Relaxed structures from a DFT study of these cases:
- Si on Ga's site near the interface of amorphous HfO2 on amorphous InGa3Zn2O8
- Si on Ga's site with added H near the interface of amorphous HfO2 on amorphous InGa3Zn2O8

They can include metastable forms and reference structures, such as a clean host or a free molecule. Learned potentials proposed many of the starting structures, and made any amorphous part.

A periodic cell (Ga29Hf40In10O160SiZn20, charge +1), relaxed in r2SCAN:
260
Lattice="11 0 0 0 11 0 0 0 25.96" pbc="T T T"
O 6.287 8.361 0.013
Ga 0.871 4.817 0.195
O 0.636 1.303 0.377
Ga 1.817 9.334 0.552
O 4.522 5.708 0.734
O 4.288 10.956 0.665
O 0.508 8.056 0.843
O 3.45 8.423 0.913
Zn 4.778 1.857 0.975
O 10.281 5.811 0.955
In 9.746 2.401 1.088
O 7.707 9.924 1.325
Zn 7.291 0.814 1.71
O 1.837 5.484 1.682
O 7.189 5.829 1.71
Zn 7.088 7.935 1.784
In 9.802 9.768 1.823
O 1.063 10.344 1.949
Ga 1.419 1.265 2.123
O 6.225 2.589 2.132
Zn 5.709 4.543 2.061
Ga 4.51 9.737 2.09
O 3.173 1.996 2.178
Ga 0.517 6.753 2.276
O 0.608 3.004 2.38
O 9.035 7.749 2.351
O 9.354 0.819 2.466
Ga 8.911 5.586 2.52
In 3.476 6.733 2.455
O 8.919 3.695 2.556
Zn 2.638 3.81 2.696
O 5.238 8.041 2.862
O 5.787 0.023 2.987
O 1.724 7.826 3.169
O 4.248 4.867 3.379
O 3.37 10.125 3.493
Zn 7.556 2.843 3.598
O 10.605 5.77 3.568
Zn 4.067 0.978 3.692
Ga 1.53 9.635 3.737
Ga 0.174 4.039 3.882
O 10.325 9.597 3.997
O 1.198 0.724 4.072
O 8.192 6.021 4.289
In 10.106 0.757 4.486
In 9.076 7.917 4.508
Ga 6.763 10.605 4.466
O 1.91 4.208 4.58
Ga 5.451 7.841 4.711
O 7.109 8.84 4.713
O 8.045 0.919 4.941
O 3.471 6.855 4.889
O 10.264 2.912 5.021
O 6.622 3.506 5.095
Ga 3.472 5.007 5.163
O 3.709 1.921 5.273
Ga 7.213 5.15 5.518
O 1.646 9.308 5.612
O 5.895 6.391 5.719
O 5.904 0.188 5.994
In 1.919 1.223 6.018
Ga 2.75 7.979 6.128
Zn 5.08 2.862 6.157
O 4.571 8.647 6.351
O 10.817 0.293 6.545
O 9.735 7.883 6.509
Zn 0.031 9.297 6.68
Ga 7.491 1.065 6.756
Ga 10.475 3.354 6.78
O 4.092 4.487 6.849
Ga 4.753 10.335 7.103
O 7.962 5.133 7.232
O 10.607 5.129 7.154
O 3.074 0.031 7.424
O 1.055 2.586 7.363
Zn 5.657 7.198 7.408
O 6.333 2.278 7.563
O 9.113 2.288 7.574
Ga 9.174 6.505 7.587
O 2.005 7.393 7.711
O 8.335 10.737 7.836
Ga 9.975 0.616 8.209
Zn 0.944 5.782 8.276
O 7.401 7.575 8.259
In 7.702 3.589 8.63
O 5.783 10.313 8.625
O 0.435 9.888 8.678
Ga 4.235 4.659 8.77
Ga 7.478 9.358 8.831
O 4.548 6.631 8.891
Ga 2.243 10.395 8.933
Zn 5.534 1.463 9.136
Zn 1.779 2.701 9.073
O 3.789 2.874 9.177
O 10.107 6.567 9.271
Ga 2.833 7.38 9.427
O 6.044 4.6 9.603
O 2.357 5.468 9.622
O 3.447 9.166 9.613
O 2.022 0.843 10.022
O 9.955 0.965 10.055
O 7.231 2.066 10.065
Ga 10.806 8.873 10.118
O 9.001 9.213 10.13
In 6.378 6.624 10.174
O 8.901 4.283 10.364
O 6.5 8.796 10.501
Si 9.516 5.802 10.623
O 1.289 7.838 10.573
O 0.946 3.283 10.709
Ga 4.916 9.847 10.651
O 4.96 0.678 10.769
Ga 8.351 0.948 11.004
O 8.285 6.706 11.147
Zn 0.567 0.597 11.211
In 3.481 1.997 11.199
Ga 1.8 4.831 11.433
Zn 7.139 3.448 11.514
O 10.762 5.511 11.637
O 3.497 4.018 11.709
Ga 8.004 8.828 11.699
O 5.116 6.689 11.837
O 0.186 9.711 11.86
In 10.242 3.173 12.074
O 7.78 10.684 12.205
O 4.561 9.407 12.386
O 8.357 2.145 12.467
Ga 4.718 5.079 12.498
Ga 1.166 8.086 12.485
O 2.042 6.342 12.749
O 2.855 1.012 12.916
O 0.027 1.351 12.904
O 6.182 4.092 12.956
Zn 5.694 8.06 13.193
O 1.224 3.851 13.254
O 7.609 8.165 13.317
O 10.607 7.561 13.452
Zn 10.403 10.424 13.486
Zn 3.488 10.262 13.63
O 9.674 4.258 13.795
Hf 0.168 5.634 13.857
O 2.171 8.64 14.018
Hf 7.441 0.818 14.105
Hf 1.665 2.111 14.068
O 4.26 5.274 14.328
Zn 8.933 7.546 14.567
O 5.773 2.03 14.715
Hf 3.178 6.954 14.709
O 8.922 10.669 14.741
O 4.926 7.955 14.965
Hf 5.652 4.014 15.058
O 0.479 10.683 15.091
O 8.537 2.14 15.309
O 1.61 5.728 15.313
O 6.143 10.619 15.263
O 3.136 2.581 15.459
O 3.287 10.636 15.515
O 7.258 5.053 15.578
O 10.025 5.991 15.606
O 0.549 2.109 15.743
Hf 9.079 4.124 15.793
Hf 9.989 0.839 16.102
Hf 4.632 0.996 16.119
O 7.943 7.915 16.157
Hf 1.584 9.447 16.167
Hf 6.154 8.871 16.45
O 2.719 7.664 16.597
O 0 8.108 16.727
O 5.374 3.93 17.039
O 10.943 4.097 16.99
Hf 0.672 6.2 17.075
Hf 1.859 2.992 17.156
O 10.075 10.384 17.514
O 5.967 1.196 17.617
O 5.469 7.183 17.552
O 8.421 4.267 17.701
Hf 6.828 5.622 17.813
Hf 9.13 8.491 17.759
O 3.501 1.845 17.86
O 9.548 1.834 17.868
O 4.917 9.717 17.916
O 7.468 9.676 17.935
O 2.136 10.1 17.899
O 2.169 4.837 17.989
Hf 3.679 8.071 18.452
O 1.062 1.805 18.573
O 8.225 6.834 18.676
Hf 5.28 2.827 18.814
Hf 10.06 3.643 18.878
O 10.74 5.749 18.882
O 1.652 7.508 18.983
Hf 6.408 10.931 19.24
Hf 10.059 0.42 19.262
Hf 2.667 0.496 19.323
O 6.061 4.758 19.419
O 10.129 8.418 19.552
O 3.833 6.442 19.677
O 6.921 2.082 19.8
Hf 1.779 5.619 19.925
O 4.624 0.926 19.987
O 3.251 9.412 20.095
O 8.36 10.799 20.135
O 8.845 4.511 20.239
O 0.764 10.78 20.172
O 0.723 3.901 20.313
O 4.172 3.426 20.426
Hf 9.457 6.48 20.442
O 9.847 2.09 20.458
Hf 0.959 8.763 20.522
O 6.137 9.73 20.941
O 2.356 1.594 21.139
Hf 4.742 5.302 21.183
Hf 7.636 3.232 21.29
O 0.408 6.769 21.26
O 8.054 7.665 21.317
Hf 0.552 2.292 21.53
O 2.657 5.569 21.746
Hf 8.103 9.607 21.817
Hf 4.365 9.024 21.87
O 10.272 9.451 21.936
Hf 4.209 1.992 22.003
O 6.644 4.875 21.975
O 5.294 7.158 22.017
O 2.28 8.415 22.149
O 6.23 2.118 22.499
O 9.141 5.684 22.46
O 4.222 10.943 22.52
O 8.712 2.786 22.946
O 4.245 3.952 22.898
Hf 7.241 6.647 22.943
O 0.481 3.465 23.128
Hf 1.631 6.736 23.08
O 0.426 0.917 23.226
O 7.203 8.678 23.495
O 8.669 10.74 23.494
Hf 10.665 10.132 23.745
Hf 9.655 4.363 23.88
O 3.173 1.696 24.021
O 0.33 8.18 23.969
O 4.279 8.9 24.016
Hf 7.111 2.17 24.402
O 3.105 6.333 24.405
O 0.317 5.766 24.52
O 5.798 5.935 24.464
Hf 3.927 10.84 24.557
O 6.072 0.283 24.689
Hf 1.271 2.154 24.662
O 8.486 6.543 24.728
Hf 4.144 4.451 24.786
O 1.925 10.27 24.952
O 8.027 3.903 25.059
Hf 7.498 9.927 25.153
O 5.426 2.974 25.398
Hf 10.194 7.331 25.397
Hf 4.637 7.429 25.352
O 10.675 3.47 25.527
O 2.334 3.795 25.479
O 9.601 9.387 25.505
Zn 7.204 5.46 25.808
O 8.211 1.253 25.89

A periodic cell (Ga29Hf40In10O160SiZn20, charge +1), relaxed in r2SCAN:
260
Lattice="11 0 0 0 11 0 0 0 25.96" pbc="T T T"
O 6.274 8.379 0.014
Ga 0.859 4.835 0.194
O 0.625 1.321 0.381
Ga 1.805 9.351 0.554
O 4.511 5.726 0.735
O 4.276 10.973 0.667
O 0.497 8.073 0.844
O 3.437 8.441 0.914
Zn 4.765 1.874 0.977
O 10.268 5.828 0.957
In 9.736 2.418 1.091
O 7.695 9.942 1.325
Zn 7.279 0.832 1.711
O 1.824 5.499 1.683
O 7.177 5.846 1.71
Zn 7.076 7.952 1.785
In 9.789 9.786 1.826
O 1.049 10.36 1.952
Ga 1.407 1.281 2.128
O 6.213 2.606 2.134
Zn 5.698 4.56 2.063
Ga 4.497 9.754 2.092
O 3.16 2.013 2.182
Ga 0.505 6.769 2.276
O 0.596 3.019 2.386
O 9.024 7.767 2.352
O 9.342 0.836 2.47
Ga 8.899 5.602 2.52
In 3.464 6.749 2.456
O 8.907 3.711 2.557
Zn 2.626 3.827 2.699
O 5.226 8.057 2.864
O 5.774 0.039 2.989
O 1.712 7.842 3.17
O 4.237 4.883 3.381
O 3.357 10.142 3.495
Zn 7.544 2.858 3.599
O 10.593 5.787 3.569
Zn 4.056 0.994 3.695
Ga 1.517 9.65 3.741
Ga 0.163 4.056 3.885
O 10.312 9.614 4.001
O 1.184 0.738 4.078
O 8.179 6.038 4.288
In 10.092 0.774 4.492
In 9.065 7.932 4.51
Ga 6.748 10.619 4.468
O 1.898 4.23 4.583
Ga 5.439 7.854 4.713
O 7.096 8.854 4.715
O 8.03 0.933 4.944
O 3.462 6.872 4.889
O 10.25 2.933 5.026
O 6.611 3.521 5.098
Ga 3.462 5.025 5.166
O 3.696 1.938 5.274
Ga 7.204 5.166 5.519
O 1.634 9.318 5.615
O 5.883 6.403 5.719
O 5.887 0.199 5.996
In 1.91 1.235 6.023
Ga 2.743 7.993 6.132
Zn 5.067 2.881 6.157
O 4.562 8.658 6.358
O 9.727 7.893 6.508
O 10.809 0.307 6.554
Zn 0.02 9.309 6.684
Ga 7.47 1.078 6.757
Ga 10.461 3.369 6.787
O 4.078 4.503 6.855
Ga 4.741 10.347 7.113
O 10.584 5.14 7.193
O 7.949 5.154 7.234
O 3.059 0.037 7.428
O 1.05 2.611 7.356
Zn 5.651 7.206 7.411
O 6.316 2.294 7.563
O 9.097 2.3 7.57
Ga 9.157 6.529 7.599
O 2.007 7.397 7.715
O 8.317 10.745 7.827
Ga 9.95 0.627 8.207
Zn 0.951 5.788 8.273
O 7.397 7.586 8.262
In 7.69 3.604 8.626
O 5.771 10.329 8.634
O 0.422 9.867 8.681
Ga 4.218 4.666 8.78
Ga 7.466 9.371 8.836
O 4.548 6.64 8.897
Ga 2.223 10.39 8.934
Zn 5.504 1.494 9.142
Zn 1.765 2.701 9.071
O 3.776 2.877 9.182
O 10.108 6.628 9.289
Ga 2.836 7.387 9.434
O 6.033 4.605 9.616
O 2.361 5.47 9.622
O 3.442 9.176 9.613
O 1.996 0.842 10.018
O 9.933 0.979 10.047
O 7.216 2.077 10.057
Ga 10.783 8.822 10.1
O 8.985 9.231 10.13
In 6.366 6.632 10.186
O 8.908 4.304 10.334
O 6.487 8.802 10.504
Si 9.511 5.819 10.623
O 1.296 7.836 10.58
O 0.941 3.29 10.707
Ga 4.907 9.864 10.65
O 4.94 0.696 10.775
Ga 8.335 0.962 11.005
Zn 0.534 0.566 11.194
In 3.443 1.995 11.212
O 8.275 6.713 11.151
Ga 1.796 4.829 11.437
Zn 7.104 3.452 11.498
O 10.754 5.516 11.639
O 3.492 4.018 11.713
Ga 7.992 8.846 11.701
O 5.092 6.699 11.842
O 0.155 9.689 11.856
In 10.224 3.185 12.063
O 7.758 10.7 12.204
O 4.561 9.42 12.387
O 8.334 2.167 12.459
Ga 4.699 5.089 12.507
Ga 1.153 8.083 12.488
O 2.035 6.334 12.758
O 2.816 0.995 12.918
O 10.983 1.345 12.872
O 6.188 4.127 12.951
Zn 5.686 8.07 13.193
O 1.209 3.83 13.256
O 7.603 8.176 13.318
O 10.602 7.551 13.462
Zn 10.394 10.423 13.486
Zn 3.479 10.261 13.632
O 9.667 4.26 13.803
Hf 0.169 5.627 13.865
O 2.157 8.642 14.019
Hf 7.418 0.825 14.104
Hf 1.6 2.071 14.071
O 4.26 5.276 14.344
Zn 8.918 7.531 14.567
O 5.741 2.046 14.7
Hf 3.171 6.959 14.717
O 8.918 10.683 14.734
Hf 5.683 4.036 15.047
O 4.918 7.963 14.965
O 0.51 10.758 15.071
O 8.494 2.15 15.313
O 1.607 5.727 15.325
O 6.134 10.635 15.262
O 3.067 2.538 15.464
O 3.299 10.619 15.522
O 7.279 5.075 15.581
O 10.024 5.996 15.613
O 0.461 2.179 15.735
Hf 9.092 4.121 15.806
Hf 9.961 0.858 16.101
Hf 4.605 1.02 16.114
O 7.931 7.927 16.156
Hf 1.57 9.471 16.164
Hf 6.144 8.887 16.45
O 2.704 7.683 16.597
O 10.99 8.128 16.714
O 5.37 3.939 17.022
O 10.935 4.128 17.019
Hf 0.668 6.222 17.082
Hf 1.83 3.011 17.151
O 5.458 7.196 17.548
O 10.086 10.4 17.504
O 5.943 1.21 17.612
O 8.412 4.281 17.707
Hf 6.825 5.641 17.808
Hf 9.122 8.51 17.753
O 3.484 1.874 17.866
O 9.522 1.851 17.867
O 4.918 9.723 17.934
O 7.469 9.703 17.922
O 2.13 10.117 17.894
O 2.164 4.851 17.994
Hf 3.669 8.085 18.452
O 1.039 1.811 18.559
O 8.217 6.854 18.674
Hf 5.265 2.846 18.806
Hf 10.045 3.66 18.889
O 10.73 5.77 18.892
O 1.639 7.523 18.98
Hf 6.394 10.947 19.235
Hf 10.049 0.435 19.256
Hf 2.655 0.515 19.322
O 6.046 4.777 19.41
O 10.119 8.441 19.548
O 3.821 6.462 19.68
O 6.905 2.099 19.795
Hf 1.766 5.633 19.927
O 4.61 0.942 19.986
O 3.234 9.429 20.095
O 8.349 10.816 20.132
O 8.832 4.532 20.247
O 0.752 10.798 20.171
O 0.712 3.913 20.314
O 4.165 3.444 20.427
Hf 9.447 6.502 20.445
O 9.836 2.102 20.457
Hf 0.95 8.781 20.521
O 6.124 9.749 20.939
O 2.343 1.614 21.135
Hf 4.73 5.32 21.183
Hf 7.617 3.247 21.289
O 0.397 6.789 21.263
O 8.04 7.685 21.316
Hf 0.539 2.304 21.534
O 2.645 5.586 21.747
Hf 8.09 9.627 21.816
Hf 4.352 9.042 21.87
O 10.26 9.468 21.935
Hf 4.197 2.01 22.002
O 6.631 4.894 21.972
O 5.282 7.177 22.017
O 2.268 8.433 22.151
O 6.218 2.135 22.5
O 9.129 5.708 22.465
O 4.209 10.961 22.52
O 8.7 2.804 22.942
O 4.233 3.969 22.898
Hf 7.228 6.668 22.944
O 0.468 3.481 23.13
Hf 1.619 6.754 23.081
O 0.415 0.933 23.228
O 7.189 8.697 23.494
O 8.657 10.758 23.494
Hf 10.652 10.148 23.745
Hf 9.643 4.379 23.878
O 3.16 1.713 24.021
O 0.318 8.197 23.971
O 4.267 8.918 24.016
Hf 7.099 2.188 24.403
O 3.092 6.35 24.407
O 0.304 5.784 24.52
O 5.785 5.953 24.464
Hf 3.916 10.858 24.558
O 6.061 0.301 24.691
Hf 1.259 2.171 24.665
O 8.47 6.568 24.732
Hf 4.132 4.469 24.786
O 1.913 10.288 24.955
O 8.014 3.923 25.055
Hf 7.486 9.944 25.154
O 5.414 2.991 25.4
Hf 10.181 7.349 25.398
Hf 4.624 7.447 25.353
O 10.662 3.487 25.529
O 2.321 3.813 25.479
O 9.589 9.406 25.506
Zn 7.192 5.479 25.808
O 8.199 1.272 25.892

A periodic cell (Ga29Hf40In10O160SiZn20, charge +1), relaxed in r2SCAN:
260
Lattice="11 0 0 0 11 0 0 0 25.96" pbc="T T T"
Ga 0.865 4.835 0.209
O 0.63 1.339 0.384
Ga 1.82 9.355 0.551
O 4.519 5.732 0.72
O 4.297 10.991 0.661
O 0.557 8.037 0.8
O 3.462 8.458 0.906
Zn 4.772 1.894 0.993
O 10.274 5.824 0.951
In 9.731 2.446 1.095
O 7.682 9.967 1.31
Zn 7.277 0.857 1.72
O 1.842 5.516 1.682
O 7.19 5.87 1.697
Zn 7.088 7.973 1.779
In 9.784 9.835 1.814
O 1.041 10.371 1.923
Ga 1.408 1.311 2.129
O 6.222 2.631 2.14
Zn 5.722 4.586 2.083
Ga 4.514 9.783 2.098
O 3.164 2.041 2.178
Ga 0.513 6.782 2.27
O 9.051 7.799 2.304
O 0.597 3.058 2.379
O 9.326 0.87 2.468
Ga 8.9 5.602 2.526
In 3.471 6.784 2.46
O 8.891 3.72 2.558
Zn 2.65 3.856 2.708
O 5.247 8.088 2.845
O 5.774 0.074 3.008
O 1.706 7.865 3.168
O 4.258 4.928 3.379
O 3.343 10.168 3.47
Zn 7.548 2.871 3.633
O 10.59 5.805 3.558
Zn 4.043 1.014 3.705
Ga 1.492 9.681 3.721
Ga 0.189 4.088 3.897
O 1.184 0.782 4.048
O 10.327 9.664 3.959
O 8.163 6.072 4.265
In 10.094 0.818 4.494
In 9.068 7.969 4.456
Ga 6.75 10.681 4.501
O 1.925 4.301 4.572
Ga 5.473 7.894 4.699
O 7.111 8.912 4.683
O 8.032 1.009 4.947
O 3.506 6.944 4.87
O 10.283 2.973 5.047
O 6.633 3.577 5.121
Ga 3.49 5.09 5.166
O 3.695 1.971 5.275
Ga 7.245 5.215 5.563
O 1.645 9.399 5.596
O 5.908 6.451 5.721
O 5.911 0.267 6.035
In 1.91 1.236 6.019
Ga 2.795 8.101 6.095
Zn 5.088 2.899 6.157
O 4.612 8.742 6.344
O 9.72 7.953 6.404
O 10.819 0.343 6.531
Zn 0.019 9.336 6.677
Ga 7.5 1.157 6.788
Ga 10.495 3.425 6.815
O 4.101 4.533 6.836
O 10.572 5.174 7.249
Ga 4.773 10.408 7.165
O 7.96 5.242 7.294
O 3.078 0.091 7.438
O 1.057 2.602 7.375
Zn 5.693 7.287 7.397
O 6.336 2.367 7.597
O 9.124 2.355 7.604
Ga 9.173 6.665 7.626
O 2.094 7.527 7.684
O 8.356 10.805 7.81
Ga 9.996 0.654 8.221
Zn 0.875 6.053 8.272
O 7.421 7.673 8.253
In 7.736 3.659 8.68
Ga 4.234 4.715 8.738
O 0.399 9.955 8.695
O 5.826 10.425 8.676
Ga 7.492 9.447 8.845
O 4.601 6.685 8.875
Ga 2.224 10.415 8.928
O 10.328 7.098 9.015
Zn 1.787 2.707 9.074
Zn 5.485 1.602 9.19
O 3.78 2.943 9.231
Ga 2.922 7.473 9.392
O 2.407 5.529 9.514
O 3.536 9.261 9.527
O 6.046 4.632 9.605
Ga 10.725 8.642 9.939
O 1.977 0.843 10.052
O 9.945 1.075 10.083
O 7.233 2.073 10.085
O 8.943 9.399 10.141
In 6.408 6.646 10.155
O 6.471 8.789 10.51
O 8.869 4.211 10.58
O 1.469 7.948 10.564
Ga 4.937 9.93 10.644
O 4.903 0.765 10.808
O 1.008 3.307 10.755
Ga 8.32 0.899 10.996
Zn 0.497 0.307 11.121
O 8.35 6.754 11.104
Ga 1.778 4.977 11.212
In 3.365 2.029 11.268
Si 9.311 5.524 11.486
O 10.95 5.693 11.484
Zn 7.146 3.38 11.585
Ga 7.991 8.853 11.677
O 3.325 4.043 11.829
O 5.139 6.645 11.835
O 0.008 9.53 11.806
In 10.3 2.936 11.976
O 7.653 10.697 12.226
Ga 1.151 8.068 12.432
O 4.572 9.409 12.363
O 8.387 2.083 12.516
Ga 4.654 5.058 12.49
O 10.993 1.119 12.814
O 2.035 6.287 12.767
O 2.841 0.978 12.975
O 6.078 4.005 12.953
O 9.257 4.909 13.031
Zn 5.693 8.047 13.151
O 7.619 8.164 13.299
O 10.636 7.554 13.521
Zn 10.316 10.221 13.484
O 0.675 3.566 13.582
Zn 3.494 10.22 13.62
Hf 0.222 5.593 13.754
O 2.158 8.63 13.973
Hf 7.406 0.783 14.084
Hf 1.476 1.761 14.182
O 4.253 5.288 14.344
Zn 8.887 7.395 14.524
O 5.76 2.005 14.746
Hf 3.164 6.97 14.699
O 8.88 10.639 14.76
O 4.926 7.955 14.941
Hf 5.611 3.994 15.048
O 0.503 10.742 14.99
O 6.098 10.592 15.249
O 8.579 2.169 15.252
O 1.605 5.722 15.287
O 3.038 2.49 15.458
O 10.006 5.805 15.46
O 3.224 10.607 15.511
O 7.234 5.013 15.576
Hf 9.014 4.072 15.901
O 0.515 1.978 15.95
Hf 9.926 0.789 16.137
Hf 4.585 0.966 16.116
O 7.927 7.841 16.143
Hf 1.524 9.443 16.182
Hf 6.153 8.852 16.417
O 2.696 7.705 16.577
O 10.942 8.022 16.673
O 5.336 3.93 17.04
O 10.912 4.064 17.002
Hf 0.639 6.125 17.032
Hf 1.86 2.966 17.171
O 5.44 7.175 17.539
O 10.168 10.333 17.504
O 5.943 1.194 17.603
O 8.394 4.231 17.711
Hf 9.116 8.456 17.742
Hf 6.768 5.632 17.804
O 3.481 1.828 17.871
O 9.491 1.787 17.891
O 4.923 9.707 17.894
O 7.494 9.693 17.877
O 2.115 10.106 17.889
O 2.141 4.847 17.969
Hf 3.652 8.084 18.444
O 1.041 1.841 18.646
O 8.203 6.81 18.659
Hf 5.266 2.817 18.816
Hf 10.096 3.601 18.921
O 10.721 5.731 18.87
O 1.634 7.522 18.979
Hf 6.395 10.925 19.218
Hf 10.053 0.383 19.277
Hf 2.655 0.496 19.346
O 6.04 4.764 19.411
O 10.105 8.41 19.537
O 3.81 6.444 19.66
O 6.91 2.08 19.794
Hf 1.763 5.636 19.914
O 4.618 0.921 19.979
O 3.246 9.421 20.083
O 8.341 10.786 20.117
O 8.841 4.481 20.22
O 0.764 10.767 20.178
O 0.707 3.913 20.331
O 4.162 3.425 20.427
Hf 9.44 6.463 20.434
O 9.856 2.055 20.472
Hf 0.939 8.753 20.527
O 6.124 9.728 20.922
O 2.356 1.589 21.152
Hf 4.72 5.31 21.185
O 0.39 6.768 21.25
Hf 7.615 3.232 21.297
O 8.042 7.662 21.298
Hf 0.554 2.286 21.546
O 2.639 5.576 21.735
Hf 8.089 9.601 21.811
Hf 4.355 9.034 21.872
O 10.257 9.46 21.918
Hf 4.203 2.006 22.02
O 6.628 4.881 21.959
O 5.28 7.165 22.004
O 2.27 8.416 22.138
O 9.125 5.676 22.43
O 6.221 2.126 22.498
O 4.218 10.955 22.517
O 8.698 2.804 22.949
O 4.236 3.972 22.899
Hf 7.232 6.651 22.935
O 0.471 3.476 23.129
Hf 1.622 6.739 23.084
O 0.419 0.926 23.23
O 7.2 8.68 23.482
O 8.664 10.741 23.482
Hf 10.654 10.14 23.737
Hf 9.642 4.389 23.887
O 0.309 8.188 23.949
O 3.167 1.712 24.015
O 4.275 8.916 24.011
Hf 7.103 2.188 24.41
O 3.105 6.354 24.392
O 0.311 5.78 24.516
O 5.798 5.952 24.452
Hf 3.922 10.856 24.559
O 6.068 0.296 24.673
Hf 1.263 2.176 24.669
O 8.501 6.526 24.698
Hf 4.139 4.473 24.795
O 1.921 10.29 24.947
O 8.02 3.918 25.068
Hf 7.491 9.949 25.148
O 5.418 2.99 25.395
Hf 4.638 7.448 25.356
Hf 10.191 7.35 25.403
O 10.667 3.491 25.524
O 2.326 3.817 25.476
O 9.602 9.406 25.506
Zn 7.2 5.484 25.804
O 8.205 1.27 25.881
O 6.302 8.368 25.949
